Relaxed structures from a DFT study of the aqueous cleavage of the In-O bond of In(OH)2(H2O)-OSi(OH)3 (a cluster model of a silicate of In) by water; 3 further explicit waters, hydrolysis

They can include metastable forms and fragments. Learned potentials proposed many of the starting structures.

The reactants' complex (15 H, 1 In, 11 O and 1 Si atoms, singlet), relaxed in B3LYP-D4 in a continuum of water:
28
pbc="F F F"
O -0.177 2.951 0.224
Si 0.918 1.751 0.505
O 0.511 0.928 1.884
O 2.331 2.475 0.94
O 1.073 0.787 -0.764
In 0.353 -1.054 -1.377
O -1.026 -1.982 -0.125
O 1.062 -1.815 -3.149
O -1.379 0.048 -2.41
O 2.032 -2.18 -0.305
O -1.94 -0.136 1.47
O -2.483 1.595 -0.523
O 1.971 -1.373 2.221
H -1.051 2.638 -0.105
H -0.407 0.55 1.884
H 2.869 2.87 0.238
H -0.59 -2.692 0.371
H 0.581 -1.409 -3.886
H -1.867 0.634 -1.765
H -2.044 -0.554 -2.781
H 2.083 -1.892 0.655
H 2.904 -1.997 -0.688
H -1.633 -0.919 0.904
H -2.534 -0.49 2.148
H -2.493 0.988 0.262
H -3.38 1.951 -0.612
H 1.484 -0.514 2.171
H 2.832 -1.158 2.611

The products' complex (15 H, 1 In, 11 O and 1 Si atoms, singlet), relaxed in B3LYP-D4 in a continuum of water:
28
pbc="F F F"
O 2.68 -3.062 -0.421
Si 1.586 -1.841 -0.486
O 2.153 -0.698 0.537
O 1.553 -1.294 -2.031
O 0.12 -2.38 -0.013
In -1.243 1.019 1.072
O -1.793 -0.558 -0.198
O 0.528 0.576 2.065
O -2.421 0.026 2.845
O -2.458 2.634 1.435
O -0.721 0.146 -2.501
O 2.569 1.848 -0.38
O -0.102 2.014 -0.611
H 2.62 -3.759 -1.091
H 1.5 -0.257 1.19
H 0.755 -0.778 -2.308
H -2.692 -0.871 -0.016
H 0.341 0.141 2.91
H -2.31 -0.938 2.888
H -3.381 0.171 2.796
H -0.652 -1.739 -0.062
H -2.259 3.331 0.791
H -1.307 -0.194 -1.766
H -1.254 0.167 -3.309
H 2.996 1.895 -1.249
H 2.587 0.892 -0.131
H -0.285 1.511 -1.442
H 0.892 2 -0.512
